Relaxed surfaces of Zn24S17Se6 (Pm)

Miller indices refer to the conventional cell with roughly a = 3.9 Å, b = 11.5 Å, c = 21.5 Å, beta = 90.7°. A slab's termination, or an adsorbate's site, needn't be the most stable one. Unless it was free, the lattice is the bulk crystal's, which may come from another functional.

A (010) slab (17 S, 6 Se and 24 Zn atoms), relaxed in r2SCAN with the first 16 atoms held:
47
Lattice="3.8628 0 0 0.248 21.4949 0 0 0 23.8393" pbc="T T F"
S 1.995 3.952 10.747
Zn 3.933 16.584 10.733
S 2.139 20.332 10.721
Zn 3.836 0.122 10.777
Zn 0.064 5.281 10.773
Se 2 9.454 10.827
Zn 3.931 10.928 10.83
S 2.003 15.248 10.764
S 3.864 1.407 12.719
Zn 1.939 2.702 12.719
S 3.932 6.593 12.719
Zn 2 7.929 12.719
Se 3.929 12.456 12.719
Zn 1.998 13.944 12.719
S 4.011 17.804 12.719
Zn 2.086 19.095 12.719
Se 1.994 9.325 6.679
S 1.959 4.035 6.794
S 2.011 15.004 6.808
Zn 3.925 10.52 7.324
Zn 3.942 16.036 7.329
Zn 3.89 5.057 7.365
Zn 1.273 21.134 7.62
Zn 2.061 19.139 8.625
Zn 1.935 2.752 8.718
S 3.96 17.815 8.748
S 0.016 1.409 8.782
Zn 1.986 8.069 8.769
Se 3.937 12.361 8.847
Zn 2.007 13.855 8.831
S 3.916 6.726 8.915
S 1.954 4.053 14.626
Zn 3.82 0.195 14.746
Zn 3.89 5.368 14.737
Se 2.003 9.492 14.654
S 2.057 15.201 14.654
Zn 3.994 16.523 14.721
S 2.13 20.385 14.651
Zn 3.938 11.003 14.756
Zn 2.035 13.459 16.124
Zn 1.912 2.401 16.189
Zn 1.97 7.67 16.199
Zn 2.089 18.716 16.194
S 3.844 1.375 16.737
S 3.901 6.602 16.692
S 4.02 17.684 16.725
Se 3.966 12.299 16.822

A (010) slab (17 S, 6 Se and 24 Zn atoms), relaxed in r2SCAN with the first 16 atoms held:
47
Lattice="3.8628 0 0 0.248 21.4949 0 0 0 23.6139" pbc="T T F"
Zn 1.943 19.271 10.496
S 0.099 1.255 10.666
Zn 2.017 2.609 10.743
S 3.883 17.923 10.714
S 3.931 6.665 10.82
Zn 2 7.986 10.824
Se 3.932 12.386 10.823
Zn 2.002 13.853 10.821
S 2.139 20.332 12.648
Zn 3.836 0.122 12.704
S 1.995 3.952 12.674
Zn 0.064 5.281 12.7
S 2.003 15.248 12.691
Zn 3.933 16.584 12.66
Se 2 9.454 12.754
Zn 3.931 10.928 12.757
Se 3.907 12.316 6.712
S 0.146 6.567 6.867
S 0.471 0.964 7.068
S 3.776 18.162 7.079
Zn 2.078 7.638 7.348
Zn 1.975 13.479 7.419
Zn 2.406 2.078 7.56
Zn 1.857 19.101 7.88
Zn 3.937 10.992 8.749
S 2.123 3.966 8.844
Zn 0.167 5.336 8.825
Zn 3.863 16.577 8.773
Se 2.012 9.489 8.858
S 1.94 15.22 8.878
Zn 1.073 21.208 9.015
S 3.855 1.455 14.608
S 3.916 6.684 14.601
S 4.021 17.818 14.617
Zn 1.931 2.752 14.718
Se 3.95 12.402 14.701
Zn 2.022 13.914 14.677
Zn 2.096 19.117 14.673
Zn 1.987 8.03 14.778
Zn 3.879 5.006 16.136
Zn 3.986 16.131 16.141
Zn 3.93 10.532 16.196
Zn 4.056 21.291 16.165
S 1.947 3.974 16.681
S 2.055 15.099 16.671
S 2.124 20.267 16.693
Se 1.999 9.328 16.84

A (031) slab (51 S, 18 Se and 72 Zn atoms), relaxed in r2SCAN with the first 51 atoms held:
141
Lattice="3.8628 0 0 0.744 65.5016 0 0 0 25.0698" pbc="T T F"
S 2.139 23.394 10.554
Zn 2.248 32.721 10.743
Zn 2 10.833 10.764
Zn 2.496 54.559 10.764
S 3.932 9.518 10.998
S 4.179 31.422 10.979
S 4.427 53.258 10.992
Zn 4.175 41.423 11.149
Zn 4.429 63.346 11.063
Zn 3.933 19.702 11.199
S 2.499 62.036 11.328
S 2.003 18.382 11.403
S 2.241 40.132 11.379
Zn 2.513 49.251 11.628
Zn 1.939 5.687 11.681
Zn 2.265 27.442 11.767
S 0.595 47.905 11.79
S 3.864 4.413 11.909
Zn 3.931 14.117 12.097
S 0.347 26.123 12.081
Zn 4.18 35.947 12.126
Zn 2.191 44.45 12.233
Zn 4.427 57.794 12.151
Se 2 12.667 12.359
Se 2.248 34.505 12.383
Se 2.496 56.343 12.407
Zn 1.838 0.665 12.577
S 4.131 43.161 12.685
S 4.507 64.895 12.804
S 3.883 21.362 12.88
Zn 1.943 22.728 12.859
Zn 3.927 8.568 13.144
Zn 4.188 30.455 13.105
Zn 4.423 52.226 13.086
S 2.258 29.162 13.335
S 2.491 50.912 13.294
S 1.995 7.264 13.403
Zn 2.002 17.336 13.489
Zn 2.25 39.173 13.505
Zn 2.494 61.095 13.481
Se 3.932 15.892 13.745
Se 4.425 59.63 13.742
Se 4.18 37.73 13.764
Zn 3.836 3.488 14.046
Zn 4.332 47.147 13.995
Zn 1.058 24.945 14.087
S 2.387 45.872 14.166
S 1.891 2.233 14.327
Zn 2 11.56 14.516
Zn 2.248 33.398 14.538
Zn 2.496 55.173 14.537
S 3.896 8.696 7.05
S 4.159 30.473 7.111
S 0.648 52.347 7.084
Zn 1.965 9.78 7.312
Zn 2.579 53.428 7.334
Zn 2.227 31.555 7.358
S 2.545 61.118 7.436
S 2.04 17.454 7.456
S 2.128 39.664 7.551
Zn 4.477 62.201 7.739
Zn 3.972 18.537 7.774
S 3.843 3.669 7.909
S 4.1 25.44 8.039
Zn 4.057 40.759 7.952
S 0.923 47.019 8.235
Zn 1.911 4.781 8.274
Se 1.988 11.935 8.396
Zn 2.168 26.542 8.394
Se 2.231 33.76 8.362
Se 2.533 55.605 8.378
Zn 2.862 48.19 8.546
Zn 3.92 13.258 8.748
Zn 4.163 35.078 8.725
Zn 4.462 56.919 8.733
S 4.477 64.246 8.773
S 3.985 20.532 8.871
S 4.05 42.758 9.068
Zn 2.544 65.366 9.165
Zn 3.889 7.93 9.285
Zn 2.052 21.645 9.262
Zn 0.659 51.574 9.321
Zn 4.162 29.714 9.355
S 1.953 6.661 9.538
S 2.609 50.258 9.504
S 2.229 28.452 9.629
Zn 2.191 38.592 9.623
Zn 2.013 16.771 9.708
Zn 2.129 43.902 9.744
Zn 2.529 60.392 9.68
Se 3.941 15.27 9.906
Se 4.129 37.094 9.872
Se 4.46 58.911 9.919
Zn 3.82 2.954 10.125
Zn 4.089 24.701 10.261
S 1.88 1.656 10.427
Zn 1.288 46.164 10.403
S 3.928 10.265 14.664
S 4.187 32.084 14.708
S 4.423 53.877 14.659
Zn 3.971 20.29 15.005
S 2.268 40.87 15.032
Zn 4.199 42.199 14.979
S 2.035 18.967 15.117
S 2.513 62.675 15.129
Zn 4.445 64.004 15.134
Zn 2.301 28.073 15.47
S 0.383 26.709 15.554
S 4.354 48.801 15.614
Zn 2.428 50.067 15.564
Zn 1.964 6.371 15.656
S 3.902 5.072 15.774
Zn 3.937 14.585 16.099
Zn 4.186 36.447 16.106
Zn 4.432 58.257 16.082
Se 2.005 13.176 16.279
Se 2.255 35.031 16.29
Se 2.5 56.837 16.259
Zn 3.909 8.933 16.53
Zn 0.374 30.609 16.464
Zn 2.351 44.819 16.517
Zn 4.38 52.561 16.53
Zn 1.788 1.191 16.627
S 4.279 43.627 16.682
Zn 2.015 17.431 16.84
S 4.036 21.719 16.777
Zn 2.258 39.354 16.787
Zn 2.512 61.107 16.829
S 4.446 65.469 16.822
Zn 2.108 22.797 17.129
S 2.306 29.653 17.155
S 2.448 51.654 17.237
Zn 1.046 3.395 17.269
S 1.977 8.037 17.258
Zn 4.311 47.365 17.427
Zn 4.133 25.47 17.464
Se 3.947 16.438 17.717
Se 4.19 38.354 17.663
Se 4.443 60.102 17.7
S 2.379 46.521 18.131
S 2.201 24.713 18.342

A (010) slab (34 S, 12 Se and 48 Zn atoms), relaxed in r2SCAN:
94
Lattice="3.8628 0 0 0.496 42.9898 0 0 0 25.4378" pbc="T T F"
Se 2.227 30.882 6.433
S 2.186 25.501 6.694
S 2.252 36.697 6.674
Zn 4.159 32.046 7.106
Zn 4.117 26.483 7.255
Zn 4.183 37.685 7.266
Zn 1.512 42.678 7.649
Zn 2.211 29.562 8.487
Zn 2.17 24.099 8.569
Se 4.18 33.897 8.634
Zn 2.252 35.361 8.576
Se 3.967 12.372 8.674
S 4.099 22.859 8.672
S 4.14 28.279 8.707
S 0.02 1.612 8.838
S 3.913 6.673 8.838
S 4.024 17.645 8.825
S 4.191 39.388 8.794
Zn 2.279 40.689 8.793
Zn 1.982 7.746 9.333
Zn 2.093 18.712 9.339
Zn 2.036 13.5 9.432
Zn 1.933 2.667 9.464
Se 2.237 31.018 10.532
Zn 4.069 21.763 10.615
S 2.191 25.652 10.568
Zn 4.171 32.471 10.649
S 2.27 36.657 10.582
Zn 3.94 11.044 10.701
Zn 4.126 26.951 10.656
Zn 4.202 37.978 10.731
Zn 4.001 16.469 10.801
S 2.131 20.414 10.843
S 2.39 41.959 10.791
Zn 3.832 0.272 10.92
Zn 3.904 5.588 10.882
Se 2.004 9.567 10.87
S 1.97 4.247 11.017
S 2.064 15.154 10.985
Zn 2.17 24.382 12.452
Zn 2.225 29.651 12.53
Zn 2.271 35.338 12.507
S 4.097 23.067 12.631
S 4.154 28.327 12.584
Se 4.199 33.872 12.63
S 4.271 39.271 12.646
Zn 2.099 19.102 12.737
Zn 2.347 40.597 12.7
S 3.849 1.572 12.807
Se 3.951 12.377 12.808
S 4.023 17.776 12.791
S 3.906 6.832 12.853
Zn 1.977 8.156 12.908
Zn 2.023 13.843 12.93
Zn 1.922 2.887 12.985
S 2.218 25.742 14.421
Zn 4.08 21.767 14.518
S 2.312 36.649 14.452
S 2.142 20.464 14.647
Zn 4.152 27.082 14.555
Se 2.252 31.062 14.568
Zn 4.249 37.964 14.637
S 2.379 41.909 14.595
Zn 3.954 16.483 14.707
Zn 4.188 32.539 14.737
Zn 3.821 0.268 14.823
Zn 3.878 5.456 14.782
Zn 3.923 10.976 14.789
S 1.943 4.157 14.87
Se 1.989 9.523 14.905
S 2.022 15.162 14.855
Zn 2.181 24.162 15.974
Zn 2.284 34.994 16.006
Zn 2.23 29.241 16.105
Zn 2.341 40.207 16.099
S 3.943 17.893 16.644
Zn 2.031 19.194 16.645
S 0.268 23.107 16.6
S 4.161 28.168 16.599
S 4.272 39.14 16.612
S 3.892 6.784 16.731
S 3.851 1.364 16.766
Se 3.932 12.402 16.803
Se 4.215 33.867 16.764
Zn 1.922 2.604 16.869
Zn 2.004 13.866 16.861
Zn 1.963 8.067 16.951
Zn 1.264 21.183 17.789
Zn 3.869 4.988 18.183
Zn 3.935 16.19 18.172
Zn 3.911 10.552 18.332
S 1.938 4.006 18.744
S 2.004 15.202 18.764
Se 1.979 9.387 19.005
